Relaxed crystal structures

Bi4S3 (R-3m), relaxed in r2SCAN:
{"group": "R-3m", "cell": {"a": 4.144, "c": 42.637}, "sites": [["Bi", "6c", 0, 0, 0.1454], ["Bi", "6c", 0, 0, 0.2912], ["S", "3a", 0, 0, 0], ["S", "6c", 0, 0, 0.4079]]}
